Relaxed structures: Fm-3m Al(110) on Cmce LaOS(111)

5 cells of Al(110) on 1 of LaOS(111), with [1-1-1] along [1-10]; the film is strained by +4.9% and −1.2% in the plane and −0.8% along its normal. The learned potential PET-MAD placed the film on the substrate, for up to three pairs of terminations. DFT then relaxed up to 6 Å on each side of the interface, with the rest of the substrate held and the rest of the film rigid, and the same atoms of each slab alone.

The interface (Al45La20O20S20), relaxed in r2SCAN+rVV10:
105
Lattice="7.23 0 0 -2.4298 8.0192 0 0 0 46.08" pbc="T T F"
S 1.037 0.34 6.922
La 5.532 1.607 7.511
La 4.297 5.776 7.502
O 4.105 3.44 7.678
O 2.695 7.398 7.733
S 0.323 3.397 8.655
S -0.285 5.408 8.666
S 1.122 0.362 9.019
O 3.561 5.484 9.633
O 4.75 1.434 9.67
La 3.115 3.155 9.836
La 1.873 7.133 9.921
La 6.471 1.983 11.242
La 5.272 5.967 11.248
O 4.768 3.666 11.539
S 0.865 4.639 11.551
O 3.605 7.647 11.588
S 2.067 1.731 12.554
S 0.244 7.747 12.551
O 5.972 1.842 13.529
S 1.459 4.831 13.55
O 4.784 5.812 13.573
La 4.306 3.502 13.907
La 3.091 7.512 13.907
La 0.435 2.33 15.191
La -0.78 6.339 15.191
O 7.187 0.02 15.525
S 3.282 1.001 15.548
O 5.999 3.99 15.569
S 2.674 4.101 16.544
S 2.067 6.105 16.547
S 3.888 1.186 17.543
O -1.258 6.217 17.522
O -0.016 2.167 17.566
La 5.521 3.867 17.9
La 4.306 7.877 17.9
La 1.65 2.694 19.184
La 0.435 6.704 19.184
O -0.043 4.394 19.518
S 3.282 5.375 19.541
O 1.198 0.345 19.562
S 5.103 0.456 20.537
S 4.497 2.46 20.54
O 1.293 2.591 21.533
S 3.872 5.529 21.539
O 0.018 6.566 21.599
La 0.685 0.268 21.901
La -0.501 4.194 21.873
La 1.639 7.031 23.171
La 2.894 3.051 23.262
O 2.454 0.709 23.644
S 6.129 1.979 23.684
O 1.197 4.732 23.66
S 4.947 4.878 24.332
S 4.32 6.883 24.432
La 0.119 4.162 25.693
La 1.513 0.472 25.771
O 2.185 2.851 25.91
O 0.29 6.508 26.179
S 6.065 1.409 26.703
Al 2.685 3.187 27.639
Al 0.329 6.541 27.986
Al 4.913 4.912 28.115
Al 5.012 0.101 28.267
Al 0.205 1.862 28.464
Al 2.602 0.933 29.292
Al 2.572 5.642 29.326
Al 0.131 4.266 29.416
Al -2.176 7.303 29.459
Al 4.854 2.566 29.561
Al 2.464 3.322 30.818
Al 4.926 4.945 30.847
Al 0.173 6.605 30.841
Al 4.98 0.113 30.902
Al 0.058 1.75 30.988
Al 2.549 0.946 32.206
Al 4.902 2.557 32.248
Al 0.11 4.185 32.204
Al 2.518 5.741 32.199
Al 4.95 7.336 32.206
Al 4.946 0.143 33.599
Al 0.122 1.747 33.599
Al 2.528 3.351 33.599
Al 4.934 4.955 33.599
Al 0.11 6.558 33.599
Al 2.534 0.943 35.018
Al 4.94 2.547 35.018
Al 0.116 4.151 35.018
Al 2.522 5.755 35.018
Al 4.928 7.358 35.018
Al 4.946 0.141 36.374
Al 0.122 1.745 36.374
Al 2.528 3.349 36.374
Al 4.934 4.953 36.374
Al 0.11 6.556 36.374
Al 2.526 0.94 37.839
Al 4.932 2.543 37.839
Al 0.108 4.147 37.839
Al 2.515 5.751 37.839
Al 4.92 7.355 37.839
Al 4.939 0.136 39.121
Al 0.115 1.74 39.121
Al 2.521 3.344 39.121
Al 4.927 4.948 39.121
Al 0.103 6.552 39.121

The strained slab of Fm-3m Al(110) alone (Al45), relaxed in r2SCAN+rVV10:
45
Lattice="7.23 0 0 -2.4298 8.0192 0 0 0 25.6" pbc="T T F"
Al 4.915 0.117 7.306
Al 0.09 1.721 7.306
Al 2.496 3.325 7.306
Al 4.902 4.929 7.306
Al 0.079 6.533 7.306
Al 2.502 0.92 8.648
Al 4.908 2.523 8.648
Al 0.084 4.127 8.648
Al 2.49 5.731 8.648
Al 4.897 7.335 8.648
Al 4.915 0.118 10.051
Al 0.091 1.722 10.051
Al 2.497 3.325 10.051
Al 4.903 4.929 10.051
Al 0.079 6.533 10.051
Al 2.503 0.92 11.407
Al 4.909 2.524 11.407
Al 0.085 4.128 11.407
Al 2.491 5.732 11.407
Al 4.897 7.335 11.407
Al 4.916 0.119 12.793
Al 0.093 1.723 12.793
Al 2.498 3.326 12.793
Al 4.905 4.93 12.793
Al 0.081 6.534 12.793
Al 2.504 0.919 14.213
Al 4.91 2.523 14.213
Al 0.086 4.127 14.213
Al 2.493 5.73 14.213
Al 4.899 7.334 14.213
Al 4.916 0.117 15.569
Al 0.092 1.721 15.569
Al 2.498 3.325 15.569
Al 4.904 4.928 15.569
Al 0.08 6.532 15.569
Al 2.497 0.915 17.033
Al 4.903 2.519 17.033
Al 0.079 4.123 17.033
Al 2.485 5.727 17.033
Al 4.891 7.331 17.033
Al 4.91 0.112 18.315
Al 0.086 1.716 18.315
Al 2.492 3.32 18.315
Al 4.898 4.924 18.315
Al 0.074 6.528 18.315
